Relaxed structures from a DFT study of Mn on Cu's site at the 1/2⟨110⟩ 60° dislocation in Cu (Fm-3m)

They can include metastable forms and reference structures, such as a clean host or a free molecule. Learned potentials proposed many of the starting structures, and made any amorphous part.

The defect in the dipole's cell (Cu629Mn, net moment 3.8 μB), relaxed in PBEsol with the first 426 atoms held:
630
Lattice="38.3183 0 -0.6299 1.134 24.7042 0.6525 0 0 7.559" pbc="T T T"
Cu 18.339 0.992 -0.262
Cu 37.302 9.267 -0.253
Cu 22.832 0.849 -0.23
Cu 27.319 0.823 -0.156
Cu 19.851 2.97 -0.183
Cu 34.447 11.239 -0.177
Cu 31.819 0.883 -0.057
Cu 24.316 2.868 -0.147
Cu 28.772 2.868 -0.083
Cu 25.798 4.902 -0.086
Cu 21.376 4.965 -0.121
Cu 16.905 5.121 -0.135
Cu 22.924 6.986 -0.073
Cu 27.272 6.958 -0.053
Cu 31.613 7.018 -0.056
Cu 18.603 7.118 -0.092
Cu 35.933 7.139 -0.117
Cu 33.022 9.123 -0.106
Cu 30.176 11.139 -0.064
Cu 31.607 13.244 -0.091
Cu 33.232 2.956 -0.027
Cu 37.722 3.107 0.033
Cu 30.205 4.933 -0.049
Cu 34.618 5.036 -0.019
Cu 24.434 9.028 -0.037
Cu 28.729 9.04 -0.048
Cu 20.152 9.137 -0.045
Cu 25.911 11.092 -0.016
Cu 21.645 11.161 -0.004
Cu 23.115 13.19 0.03
Cu 27.36 13.18 -0.005
Cu 28.777 15.287 0.007
Cu 30.151 17.4 0.036
Cu 24.568 15.238 0.063
Cu 20.353 15.375 0.083
Cu 25.974 17.339 0.115
Cu 21.868 17.389 0.132
Cu 24.024 19.441 0.17
Cu 28.649 19.459 0.201
Cu 1.882 7.311 0.271
Cu 25.514 21.459 0.269
Cu 22.476 23.546 0.329
Cu 30.078 21.494 0.379
Cu 26.986 23.493 0.387
Cu 31.522 23.528 0.525
Cu 0.779 5.183 0.729
Cu 3.948 3.23 0.837
Cu 20.588 0.906 1.011
Cu 16.083 1.089 0.986
Cu 11.574 1.232 0.953
Cu 8.514 3.272 1.002
Cu 5.376 5.264 1.049
Cu 25.073 0.823 1.06
Cu 22.087 2.905 1.091
Cu 26.544 2.857 1.143
Cu 17.604 3.058 1.067
Cu 13.071 3.241 1.051
Cu 19.151 5.034 1.129
Cu 14.624 5.216 1.125
Cu 9.965 5.306 1.124
Cu 38.073 7.225 1.056
Cu 35.164 9.186 1.094
Cu 33.741 13.292 1.095
Cu 29.57 0.842 1.157
Cu 34.068 0.947 1.237
Cu 31.001 2.902 1.207
Cu 23.59 4.921 1.154
Cu 28.002 4.907 1.194
Cu 32.408 4.977 1.225
Cu 20.756 7.04 1.176
Cu 25.098 6.959 1.198
Cu 29.444 6.98 1.209
Cu 33.777 7.071 1.185
Cu 16.478 7.215 1.163
Cu 8.213 7.37 1.197
Cu 12.332 7.409 1.169
Cu 26.582 9.021 1.222
Cu 22.288 9.067 1.22
Cu 30.876 9.075 1.191
Cu 18.027 9.23 1.212
Cu 13.807 9.441 1.219
Cu 28.043 11.108 1.226
Cu 32.311 11.181 1.15
Cu 29.481 13.21 1.22
Cu 30.89 15.311 1.211
Cu 32.265 17.403 1.168
Cu 35.471 3.026 1.258
Cu 36.843 5.107 1.274
Cu 23.778 11.107 1.253
Cu 19.519 11.247 1.256
Cu 15.279 11.455 1.26
Cu 25.239 13.164 1.277
Cu 20.992 13.262 1.296
Cu 16.753 13.47 1.3
Cu 22.46 15.28 1.336
Cu 26.672 15.254 1.301
Cu 18.243 15.485 1.344
Cu 4.005 7.338 1.35
Cu 23.921 17.324 1.386
Cu 28.05 17.378 1.352
Cu 19.789 17.499 1.393
Cu 15.524 17.684 1.382
Cu 26.353 19.438 1.435
Cu 21.692 19.502 1.432
Cu 17.148 19.687 1.429
Cu 30.935 19.482 1.532
Cu 23.237 21.484 1.509
Cu 18.7 21.659 1.49
Cu 14.21 21.822 1.469
Cu 15.713 23.815 1.548
Cu 27.796 21.473 1.567
Cu 24.729 23.501 1.611
Cu 20.22 23.628 1.573
Cu 32.362 21.517 1.75
Cu 29.252 23.505 1.707
Cu 33.785 23.576 1.852
Cu 1.669 3.186 1.986
Cu 13.827 1.177 2.232
Cu 6.231 3.251 2.2
Cu 3.078 5.236 2.17
Cu 22.832 0.849 2.29
Cu 18.339 0.992 2.257
Cu 19.851 2.97 2.336
Cu 15.343 3.156 2.32
Cu 10.794 3.279 2.294
Cu 37.302 9.267 2.267
Cu 34.447 11.239 2.343
Cu 27.319 0.823 2.363
Cu 24.316 2.868 2.373
Cu 28.772 2.868 2.437
Cu 25.798 4.902 2.434
Cu 21.376 4.965 2.399
Cu 16.905 5.121 2.384
Cu 7.662 5.286 2.365
Cu 12.299 5.29 2.387
Cu 22.924 6.986 2.447
Cu 18.603 7.118 2.427
Cu 35.933 7.139 2.403
Cu 14.389 7.326 2.424
Cu 10.282 7.41 2.438
Cu 33.022 9.123 2.414
Cu 31.607 13.244 2.429
Cu 33.018 15.344 2.383
Cu 31.819 0.883 2.463
Cu 33.232 2.956 2.492
Cu 30.205 4.933 2.47
Cu 34.618 5.036 2.501
Cu 27.272 6.958 2.466
Cu 31.613 7.018 2.463
Cu 6.117 7.343 2.503
Cu 24.434 9.028 2.483
Cu 28.729 9.04 2.472
Cu 20.152 9.137 2.475
Cu 15.915 9.339 2.473
Cu 11.7 9.499 2.49
Cu 25.911 11.092 2.504
Cu 30.176 11.139 2.456
Cu 21.645 11.161 2.515
Cu 17.398 11.351 2.517
Cu 13.156 11.537 2.525
Cu 23.115 13.19 2.549
Cu 27.36 13.18 2.514
Cu 28.777 15.287 2.526
Cu 37.722 3.107 2.552
Cu 18.872 13.364 2.558
Cu 14.627 13.561 2.56
Cu 24.568 15.238 2.583
Cu 20.353 15.375 2.603
Cu 16.121 15.583 2.602
Cu 25.974 17.339 2.635
Cu 30.151 17.4 2.555
Cu 21.868 17.389 2.652
Cu 17.672 17.601 2.65
Cu 24.025 19.441 2.689
Cu 28.649 19.459 2.72
Cu 19.401 19.596 2.692
Cu 14.919 19.76 2.68
Cu 16.449 21.751 2.742
Cu 1.882 7.311 2.79
Cu 25.514 21.459 2.788
Cu 20.964 21.561 2.758
Cu 22.476 23.546 2.849
Cu 17.964 23.725 2.821
Cu 13.468 23.881 2.791
Cu 30.078 21.494 2.898
Cu 26.986 23.493 2.907
Cu 31.522 23.528 3.045
Cu 0.779 5.183 3.249
Cu 3.948 3.23 3.357
Cu 20.588 0.906 3.531
Cu 16.083 1.089 3.505
Cu 11.574 1.232 3.472
Cu 8.514 3.272 3.521
Cu 25.073 0.823 3.579
Cu 22.087 2.905 3.61
Cu 17.604 3.058 3.587
Cu 13.071 3.241 3.571
Cu 19.151 5.034 3.649
Cu 14.624 5.216 3.644
Cu 5.376 5.264 3.569
Cu 9.965 5.306 3.644
Cu 38.073 7.225 3.576
Cu 35.164 9.186 3.614
Cu 33.741 13.292 3.615
Cu 29.57 0.842 3.676
Cu 26.544 2.857 3.662
Cu 31.001 2.902 3.727
Cu 23.59 4.921 3.674
Cu 28.002 4.907 3.713
Cu 32.408 4.977 3.744
Cu 20.756 7.04 3.696
Cu 25.098 6.959 3.718
Cu 29.444 6.98 3.729
Cu 33.777 7.071 3.705
Cu 16.478 7.215 3.683
Cu 8.213 7.37 3.717
Cu 12.332 7.409 3.689
Cu 26.582 9.021 3.741
Cu 22.288 9.067 3.739
Cu 30.876 9.075 3.711
Cu 18.027 9.23 3.732
Cu 13.807 9.441 3.739
Cu 28.043 11.108 3.746
Cu 32.311 11.181 3.669
Cu 29.481 13.21 3.74
Cu 30.89 15.311 3.731
Cu 32.265 17.403 3.688
Cu 34.068 0.947 3.757
Cu 35.471 3.026 3.777
Cu 36.843 5.107 3.793
Cu 23.778 11.107 3.772
Cu 19.519 11.247 3.776
Cu 15.279 11.455 3.779
Cu 25.239 13.164 3.796
Cu 20.992 13.262 3.816
Cu 16.753 13.47 3.819
Cu 26.672 15.254 3.821
Cu 4.005 7.338 3.87
Cu 22.46 15.28 3.855
Cu 18.243 15.485 3.864
Cu 23.921 17.324 3.905
Cu 28.05 17.378 3.872
Cu 19.789 17.499 3.913
Cu 15.524 17.684 3.902
Cu 17.148 19.687 3.948
Cu 26.353 19.438 3.955
Cu 21.692 19.502 3.951
Cu 23.237 21.484 4.028
Cu 18.7 21.659 4.01
Cu 14.21 21.822 3.989
Cu 30.935 19.482 4.052
Cu 27.796 21.473 4.087
Cu 24.729 23.501 4.13
Cu 20.22 23.628 4.093
Cu 15.713 23.815 4.068
Cu 29.252 23.505 4.226
Cu 32.362 21.517 4.27
Cu 33.785 23.576 4.372
Cu 1.669 3.186 4.505
Cu 6.231 3.251 4.719
Cu 3.078 5.236 4.69
Cu 22.832 0.849 4.81
Cu 18.339 0.992 4.777
Cu 13.827 1.177 4.751
Cu 15.343 3.156 4.84
Cu 10.794 3.279 4.814
Cu 37.302 9.267 4.786
Cu 27.319 0.823 4.883
Cu 24.316 2.868 4.892
Cu 19.851 2.97 4.856
Cu 21.376 4.965 4.919
Cu 16.905 5.121 4.904
Cu 7.662 5.286 4.885
Cu 12.299 5.29 4.907
Cu 18.603 7.118 4.947
Cu 35.933 7.139 4.922
Cu 14.389 7.326 4.943
Cu 33.022 9.123 4.934
Cu 34.447 11.239 4.862
Cu 31.607 13.244 4.948
Cu 33.018 15.344 4.902
Cu 31.819 0.883 4.982
Cu 28.772 2.868 4.956
Cu 33.232 2.956 5.012
Cu 25.798 4.902 4.953
Cu 30.205 4.933 4.99
Cu 34.618 5.036 5.02
Cu 22.924 6.986 4.966
Cu 27.272 6.958 4.986
Cu 31.613 7.018 4.983
Cu 6.117 7.343 5.022
Cu 10.282 7.41 4.958
Cu 24.434 9.028 5.003
Cu 28.729 9.04 4.992
Cu 20.152 9.137 4.994
Cu 15.915 9.339 4.992
Cu 11.7 9.499 5.01
Cu 25.911 11.092 5.023
Cu 30.176 11.139 4.975
Cu 21.645 11.161 5.035
Cu 17.398 11.351 5.037
Cu 13.156 11.537 5.045
Cu 27.36 13.18 5.034
Cu 28.777 15.287 5.046
Cu 37.722 3.107 5.072
Cu 23.115 13.19 5.069
Cu 18.872 13.364 5.078
Cu 14.627 13.561 5.08
Cu 24.568 15.238 5.102
Cu 20.353 15.375 5.122
Cu 16.121 15.583 5.122
Cu 30.151 17.4 5.075
Cu 25.974 17.339 5.155
Cu 21.868 17.389 5.172
Cu 17.672 17.601 5.17
Cu 24.024 19.441 5.209
Cu 28.649 19.459 5.24
Cu 19.401 19.596 5.211
Cu 14.919 19.76 5.199
Cu 1.882 7.311 5.31
Cu 25.514 21.459 5.308
Cu 20.964 21.561 5.278
Cu 16.449 21.751 5.262
Cu 17.964 23.725 5.341
Cu 13.468 23.881 5.311
Cu 30.078 21.494 5.418
Cu 22.476 23.546 5.368
Cu 26.986 23.493 5.427
Cu 31.522 23.528 5.564
Cu 0.779 5.183 5.768
Cu 3.948 3.23 5.877
Cu 16.083 1.089 6.025
Cu 11.574 1.232 5.992
Cu 8.514 3.272 6.041
Cu 25.073 0.823 6.099
Cu 20.588 0.906 6.05
Cu 22.087 2.905 6.13
Cu 17.604 3.058 6.107
Cu 13.071 3.241 6.09
Cu 5.376 5.264 6.088
Cu 38.073 7.225 6.096
Cu 35.164 9.186 6.133
Cu 33.741 13.292 6.134
Cu 29.57 0.842 6.196
Cu 26.544 2.857 6.182
Cu 31.001 2.902 6.247
Cu 23.59 4.921 6.194
Cu 28.002 4.907 6.233
Cu 19.151 5.034 6.168
Cu 14.624 5.216 6.164
Cu 9.965 5.306 6.164
Cu 20.756 7.04 6.215
Cu 25.098 6.959 6.237
Cu 29.444 6.98 6.249
Cu 33.777 7.071 6.224
Cu 16.478 7.215 6.202
Cu 8.213 7.37 6.236
Cu 12.332 7.409 6.209
Cu 30.876 9.075 6.231
Cu 32.311 11.181 6.189
Cu 32.265 17.403 6.207
Cu 34.068 0.947 6.277
Cu 35.471 3.026 6.297
Cu 32.408 4.977 6.264
Cu 36.843 5.107 6.313
Cu 26.582 9.021 6.261
Cu 22.288 9.067 6.259
Cu 18.027 9.23 6.251
Cu 13.807 9.441 6.258
Cu 23.778 11.107 6.292
Cu 28.043 11.108 6.265
Cu 19.519 11.247 6.296
Cu 15.279 11.455 6.299
Cu 25.239 13.164 6.316
Cu 29.481 13.21 6.259
Cu 20.992 13.262 6.335
Cu 16.753 13.47 6.339
Cu 26.672 15.254 6.34
Cu 30.89 15.311 6.251
Cu 4.005 7.338 6.389
Cu 22.46 15.28 6.375
Cu 18.243 15.485 6.384
Cu 23.921 17.324 6.425
Cu 28.05 17.378 6.392
Cu 19.789 17.499 6.433
Cu 15.524 17.684 6.422
Cu 26.353 19.438 6.475
Cu 21.692 19.502 6.471
Cu 17.148 19.687 6.468
Cu 23.237 21.484 6.548
Cu 18.7 21.659 6.53
Cu 14.21 21.822 6.509
Cu 30.935 19.482 6.572
Cu 27.796 21.473 6.606
Cu 24.729 23.501 6.65
Cu 20.22 23.628 6.614
Cu 15.713 23.815 6.588
Cu 29.252 23.505 6.746
Cu 32.362 21.517 6.789
Cu 33.785 23.576 6.892
Cu 1.669 3.186 7.025
Cu 6.231 3.251 7.239
Cu 3.078 5.236 7.209
Cu 13.827 1.177 7.271
Cu 10.794 3.279 7.334
Cu 15.343 3.156 7.359
Cu 7.662 5.286 7.405
Cu 12.299 5.29 7.426
Cu 33.018 15.344 7.422
Cu 6.117 7.343 7.542
Cu 14.389 7.326 7.463
Cu 10.282 7.41 7.478
Cu 15.915 9.339 7.512
Cu 11.7 9.499 7.53
Cu 17.398 11.351 7.556
Cu 13.156 11.537 7.565
Cu 18.872 13.364 7.599
Cu 14.627 13.561 7.599
Cu 16.121 15.583 7.641
Cu 17.672 17.601 7.689
Cu 19.401 19.596 7.732
Cu 14.919 19.76 7.72
Cu 20.964 21.561 7.798
Cu 16.449 21.751 7.781
Cu 13.468 23.881 7.83
Cu 17.964 23.725 7.86
Cu 36.32 1.027 0.007
Cu 33.238 19.515 0.436
Cu 34.638 21.572 0.59
Cu 36.043 23.65 0.636
Cu 2.518 1.18 0.718
Cu 37.771 19.652 0.664
Cu 39.145 21.734 0.676
Cu 36.516 17.537 0.843
Cu 7.054 1.239 0.867
Cu 38.01 13.446 0.907
Cu 36.582 11.314 0.997
Cu 35.154 15.407 1.004
Cu 9.595 9.493 1.25
Cu 5.38 9.432 1.329
Cu 6.791 11.534 1.327
Cu 11.032 11.574 1.277
Cu 8.231 13.637 1.326
Cu 12.496 13.624 1.303
Cu 5.408 15.659 1.35
Cu 9.697 15.72 1.334
Cu 13.988 15.658 1.338
Cu 6.856 17.767 1.339
Cu 3.876 19.788 1.327
Cu 2.232 23.813 1.326
Cu 2.533 11.46 1.441
Cu 3.964 13.565 1.393
Cu 1.106 15.57 1.445
Cu 2.486 17.684 1.356
Cu 11.189 17.778 1.361
Cu 8.294 19.839 1.367
Cu 12.705 19.812 1.406
Cu 5.295 21.853 1.356
Cu 9.754 21.883 1.421
Cu 6.732 23.906 1.413
Cu 1.119 9.351 1.524
Cu 11.227 23.914 1.505
Cu 0.259 1.11 1.93
Cu 35.526 19.576 1.856
Cu 36.898 21.654 1.904
Cu 38.298 23.735 1.926
Cu 38.657 17.619 2.029
Cu 4.785 1.219 2.052
Cu 9.32 1.25 2.181
Cu 38.715 11.394 2.162
Cu 37.288 15.493 2.156
Cu 34.389 17.446 2.241
Cu 35.876 13.362 2.262
Cu 36.32 1.027 2.526
Cu 7.491 9.46 2.54
Cu 4.666 11.501 2.634
Cu 8.911 11.565 2.556
Cu 6.099 13.602 2.611
Cu 10.362 13.649 2.57
Cu 7.548 15.707 2.601
Cu 11.845 15.705 2.594
Mn 4.67 17.732 2.609
Cu 13.36 17.744 2.632
Cu 9.018 17.785 2.611
Cu 1.673 19.721 2.58
Cu 6.096 19.829 2.61
Cu 10.497 19.838 2.648
Cu 3.063 21.805 2.589
Cu 7.532 21.885 2.648
Cu 4.482 23.873 2.623
Cu 3.256 9.405 2.669
Cu 1.824 13.51 2.716
Cu 3.247 15.618 2.651
Cu 11.981 21.867 2.71
Cu 8.986 23.923 2.725
Cu 33.238 19.514 2.956
Cu 34.637 21.572 3.11
Cu 2.518 1.18 3.238
Cu 37.77 19.652 3.183
Cu 39.145 21.734 3.194
Cu 36.043 23.65 3.155
Cu 7.054 1.239 3.387
Cu 38.01 13.446 3.427
Cu 36.516 17.537 3.362
Cu 36.582 11.314 3.517
Cu 35.154 15.407 3.523
Cu 5.38 9.432 3.849
Cu 9.596 9.492 3.769
Cu 6.791 11.534 3.846
Cu 11.032 11.574 3.796
Cu 8.231 13.637 3.844
Cu 12.496 13.624 3.822
Cu 2.232 23.813 3.846
Cu 3.964 13.565 3.914
Cu 5.406 15.66 3.885
Cu 9.697 15.72 3.853
Cu 13.988 15.658 3.858
Cu 2.489 17.684 3.891
Cu 6.856 17.767 3.876
Cu 11.189 17.778 3.88
Cu 3.876 19.789 3.862
Cu 8.294 19.839 3.888
Cu 12.705 19.812 3.926
Cu 5.296 21.854 3.876
Cu 9.754 21.884 3.942
Cu 6.733 23.906 3.933
Cu 1.119 9.351 4.044
Cu 2.533 11.46 3.962
Cu 1.107 15.57 3.966
Cu 11.227 23.914 4.025
Cu 0.258 1.112 4.448
Cu 35.526 19.575 4.375
Cu 36.897 21.654 4.423
Cu 38.298 23.735 4.446
Cu 4.785 1.219 4.572
Cu 38.653 17.62 4.553
Cu 9.318 1.248 4.7
Cu 38.717 11.397 4.681
Cu 37.289 15.493 4.676
Cu 35.877 13.362 4.781
Cu 34.387 17.446 4.759
Cu 36.32 1.028 5.046
Cu 7.492 9.458 5.059
Cu 8.912 11.565 5.075
Cu 6.102 13.597 5.134
Cu 10.363 13.648 5.089
Cu 7.553 15.702 5.122
Cu 11.845 15.705 5.113
Cu 4.67 17.732 5.138
Cu 9.024 17.784 5.135
Cu 1.668 19.724 5.101
Cu 6.084 19.813 5.129
Cu 3.06 21.809 5.113
Cu 4.482 23.872 5.143
Cu 3.256 9.405 5.189
Cu 4.666 11.502 5.154
Cu 1.828 13.519 5.235
Cu 3.255 15.632 5.17
Cu 13.362 17.744 5.15
Cu 10.496 19.837 5.168
Cu 7.523 21.875 5.168
Cu 11.98 21.866 5.23
Cu 8.981 23.918 5.245
Cu 33.238 19.514 5.476
Cu 34.637 21.572 5.629
Cu 37.768 19.653 5.703
Cu 39.143 21.736 5.715
Cu 36.043 23.651 5.675
Cu 2.518 1.179 5.758
Cu 7.054 1.239 5.907
Cu 38.011 13.446 5.947
Cu 36.509 17.538 5.882
Cu 36.582 11.313 6.037
Cu 35.154 15.407 6.043
Cu 9.595 9.492 6.289
Cu 11.032 11.574 6.316
Cu 12.496 13.624 6.342
Cu 5.38 9.433 6.369
Cu 6.794 11.527 6.366
Cu 3.965 13.57 6.433
Cu 8.233 13.635 6.364
Cu 5.405 15.669 6.397
Cu 9.699 15.719 6.373
Cu 13.988 15.659 6.377
Cu 2.497 17.686 6.403
Cu 6.845 17.765 6.387
Cu 11.197 17.778 6.4
Cu 3.877 19.779 6.374
Cu 8.288 19.835 6.407
Cu 12.704 19.812 6.446
Cu 5.294 21.848 6.396
Cu 2.229 23.819 6.365
Cu 2.533 11.462 6.481
Cu 1.111 15.572 6.485
Cu 9.752 21.882 6.461
Cu 6.732 23.904 6.452
Cu 11.226 23.913 6.545
Cu 1.119 9.351 6.563
Cu 35.526 19.576 6.896
Cu 36.898 21.654 6.943
Cu 0.259 1.112 6.97
Cu 38.299 23.735 6.966
Cu 4.784 1.219 7.091
Cu 38.651 17.62 7.064
Cu 9.318 1.248 7.22
Cu 38.716 11.397 7.201
Cu 37.288 15.493 7.195
Cu 35.876 13.362 7.301
Cu 34.388 17.446 7.282
Cu 7.492 9.457 7.58
Cu 8.911 11.565 7.595
Cu 6.103 13.598 7.646
Cu 10.363 13.648 7.609
Cu 7.554 15.702 7.638
Cu 11.845 15.705 7.633
Cu 4.669 17.731 7.64
Cu 9.024 17.784 7.646
Cu 1.668 19.723 7.618
Cu 6.084 19.813 7.649
Cu 3.06 21.809 7.625
Cu 3.255 9.405 7.708
Cu 4.666 11.503 7.672
Cu 3.255 15.632 7.691
Cu 13.362 17.744 7.672
Cu 10.496 19.837 7.687
Cu 7.523 21.875 7.688
Cu 11.981 21.866 7.749
Cu 4.482 23.872 7.663
Cu 1.829 13.519 7.755
Cu 8.982 23.918 7.764

The defect in the perfect supercell (Cu242Mn, net moment 3.6 μB), relaxed in PBEsol with the first 39 atoms held:
243
Lattice="19.6389 0 1.2598 10.9105 18.5157 1.2598 0 0 7.559" pbc="T T T"
Cu 6.546 6.172 1.26
Cu 8.001 8.229 1.26
Cu 7.274 4.115 2.52
Cu 8.728 6.172 2.52
Cu 5.819 8.229 2.52
Cu 10.183 8.229 2.52
Cu 16.002 10.287 2.52
Cu 20.366 10.287 2.52
Cu 17.457 12.344 2.52
Cu 18.912 14.401 2.52
Cu 6.546 6.172 3.78
Cu 8.001 8.229 3.78
Cu 18.184 10.287 3.78
Cu 22.548 10.287 3.78
Cu 19.639 12.344 3.78
Cu 7.274 4.115 5.039
Cu 8.728 6.172 5.039
Cu 5.819 8.229 5.039
Cu 10.183 8.229 5.039
Cu 16.002 10.287 5.039
Cu 20.366 10.287 5.039
Cu 17.457 12.344 5.039
Cu 18.912 14.401 5.039
Cu 6.546 6.172 6.299
Cu 8.001 8.229 6.299
Cu 18.184 10.287 6.299
Cu 22.548 10.287 6.299
Cu 19.639 12.344 6.299
Cu 7.274 4.115 7.559
Cu 8.728 6.172 7.559
Cu 5.819 8.229 7.559
Cu 10.183 8.229 7.559
Cu 16.002 10.287 7.559
Cu 20.366 10.287 7.559
Cu 17.457 12.344 7.559
Cu 18.912 14.401 7.559
Cu 18.184 10.287 8.819
Cu 22.548 10.287 8.819
Cu 19.639 12.344 8.819
Cu 0.015 -0.001 0.009
Cu 2.194 0 1.264
Cu 6.549 0 1.258
Cu 10.908 0 1.26
Cu 15.26 0 1.268
Cu 3.64 2.058 1.26
Cu 8.002 2.058 1.26
Cu 12.364 2.058 1.259
Cu 16.725 2.072 1.268
Cu 5.092 4.115 1.26
Cu 9.456 4.114 1.26
Cu 13.819 4.115 1.259
Cu 10.91 6.172 1.26
Cu 15.274 6.175 1.26
Cu 12.365 8.229 1.26
Cu 9.456 10.285 1.26
Cu 13.82 10.287 1.26
Cu 10.912 12.342 1.26
Cu 12.366 14.4 1.26
Cu 4.374 0 2.52
Cu 8.726 0 2.519
Cu 13.081 0.001 2.524
Cu 17.458 0 2.529
Cu 1.456 2.056 2.52
Cu 5.82 2.058 2.52
Cu 10.183 2.058 2.519
Cu 14.542 2.061 2.521
Cu 18.911 2.056 2.52
Cu 2.91 4.114 2.52
Cu 11.637 4.115 2.519
Cu 15.998 4.125 2.524
Cu 20.366 4.114 2.52
Cu 4.364 6.172 2.52
Cu 13.091 6.173 2.52
Cu 17.456 6.175 2.52
Cu 21.821 6.172 2.52
Cu 14.546 8.232 2.519
Cu 18.912 8.23 2.52
Cu 23.276 8.23 2.52
Cu 7.274 10.286 2.52
Cu 11.639 10.284 2.519
Cu 24.73 10.286 2.52
Cu 8.729 12.341 2.521
Cu 13.094 12.343 2.52
Cu 21.821 12.345 2.52
Cu 26.185 12.342 2.521
Cu 10.188 14.391 2.525
Cu 14.548 14.401 2.52
Cu 23.274 14.401 2.52
Cu 27.64 14.396 2.521
Cu 29.099 16.443 2.53
Cu 11.643 16.455 2.522
Cu 16.003 16.459 2.521
Cu 20.365 16.459 2.52
Cu 24.727 16.457 2.521
Cu 2.194 0 3.776
Cu 6.549 0 3.781
Cu 10.901 0 3.78
Cu 15.268 0.003 3.779
Cu 3.639 2.058 3.78
Cu 8.002 2.058 3.779
Cu 12.363 2.058 3.779
Cu 16.725 2.062 3.78
Cu 5.093 4.114 3.779
Cu 9.455 4.115 3.779
Cu 13.818 4.117 3.779
Cu 18.183 4.115 3.78
Cu 10.91 6.172 3.78
Cu 15.271 6.181 3.779
Cu 19.639 6.172 3.78
Cu 12.365 8.229 3.78
Cu 16.729 8.231 3.78
Cu 21.094 8.23 3.78
Cu 9.456 10.285 3.78
Cu 13.82 10.287 3.78
Cu 10.914 12.335 3.78
Cu 15.275 12.344 3.78
Cu 24.003 12.345 3.78
Cu 12.368 14.399 3.781
Cu 16.73 14.401 3.78
Cu 21.093 14.402 3.78
Cu 25.459 14.403 3.78
Cu 13.823 16.458 3.78
Cu 18.184 16.459 3.78
Cu 22.547 16.458 3.78
Cu 26.913 16.46 3.781
Cu 10.917 18.513 3.781
Cu 0.015 0 5.033
Cu 4.367 0 5.04
Cu 8.726 0 5.041
Cu 13.081 0 5.036
Cu 17.456 0 5.032
Cu 1.459 2.059 5.039
Cu 5.821 2.058 5.039
Cu 10.182 2.058 5.039
Cu 14.542 2.061 5.038
Cu 18.911 2.056 5.039
Cu 2.911 4.115 5.039
Cu 11.637 4.115 5.039
Cu 15.998 4.125 5.035
Cu 20.366 4.113 5.039
Cu 4.364 6.172 5.039
Cu 13.092 6.173 5.04
Cu 17.456 6.175 5.039
Cu 21.821 6.171 5.039
Cu 14.546 8.232 5.04
Cu 18.912 8.23 5.039
Cu 23.275 8.229 5.039
Cu 7.273 10.286 5.04
Cu 11.639 10.284 5.04
Cu 24.73 10.286 5.039
Cu 8.729 12.341 5.039
Cu 13.094 12.343 5.04
Cu 21.821 12.344 5.04
Cu 26.185 12.344 5.04
Cu 10.187 14.391 5.036
Cu 14.549 14.401 5.04
Cu 23.276 14.402 5.04
Cu 27.642 14.401 5.04
Cu 11.643 16.455 5.04
Cu 16.003 16.458 5.04
Cu 20.366 16.459 5.04
Cu 24.729 16.46 5.04
Cu 29.1 16.454 5.041
Cu 2.188 0.001 6.3
Cu 6.546 0 6.3
Cu 10.909 0 6.299
Cu 15.26 0.001 6.291
Cu 3.64 2.058 6.299
Cu 8.002 2.058 6.299
Cu 12.364 2.058 6.299
Cu 16.726 2.073 6.29
Cu 5.092 4.115 6.299
Cu 9.456 4.114 6.299
Cu 13.819 4.115 6.3
Cu 18.185 4.12 6.298
Cu 10.91 6.172 6.299
Cu 15.274 6.174 6.299
Cu 19.639 6.174 6.299
Cu 12.365 8.229 6.3
Cu 16.729 8.231 6.299
Cu 21.094 8.23 6.299
Cu 9.456 10.284 6.299
Cu 13.82 10.287 6.3
Cu 10.912 12.341 6.3
Cu 15.275 12.344 6.3
Cu 24.003 12.344 6.299
Cu 12.366 14.4 6.3
Cu 16.73 14.402 6.3
Cu 21.093 14.401 6.299
Cu 25.459 14.402 6.3
Cu 13.822 16.458 6.301
Cu 18.184 16.458 6.299
Cu 22.545 16.458 6.3
Cu 26.914 16.46 6.3
Cu 4.367 0 7.56
Cu 8.729 0 7.559
Cu 13.087 0 7.559
Mn 17.457 0 7.559
Cu 1.46 2.059 7.56
Cu 5.822 2.058 7.559
Cu 10.182 2.058 7.559
Cu 14.547 2.057 7.559
Cu 18.921 2.072 7.56
Cu 2.911 4.115 7.559
Cu 11.638 4.115 7.559
Cu 16.001 4.12 7.559
Cu 20.373 4.123 7.559
Cu 4.365 6.172 7.559
Cu 13.092 6.172 7.559
Cu 17.457 6.176 7.559
Cu 21.824 6.177 7.559
Cu 14.547 8.23 7.559
Cu 18.912 8.231 7.559
Cu 23.277 8.232 7.559
Cu 7.274 10.285 7.559
Cu 11.638 10.286 7.559
Cu 24.731 10.287 7.559
Cu 8.728 12.34 7.559
Cu 13.094 12.344 7.559
Cu 21.82 12.345 7.559
Cu 26.186 12.343 7.559
Cu 10.185 14.396 7.56
Cu 14.548 14.401 7.56
Cu 23.275 14.401 7.559
Cu 27.64 14.396 7.559
Cu 29.1 16.444 7.552
Cu 11.638 16.459 7.561
Cu 16.003 16.458 7.559
Cu 20.364 16.459 7.559
Cu 24.726 16.457 7.559
Cu 18.185 4.12 8.82
Cu 19.639 6.173 8.819
Cu 16.729 8.232 8.819
Cu 21.093 8.229 8.819
Cu 15.275 12.344 8.819
Cu 24 12.34 8.819
Cu 16.73 14.402 8.819
Cu 21.093 14.402 8.819
Cu 25.452 14.393 8.819
Cu 26.904 16.444 8.819
Cu 13.822 16.459 8.82
Cu 18.184 16.458 8.819
Cu 22.545 16.458 8.819
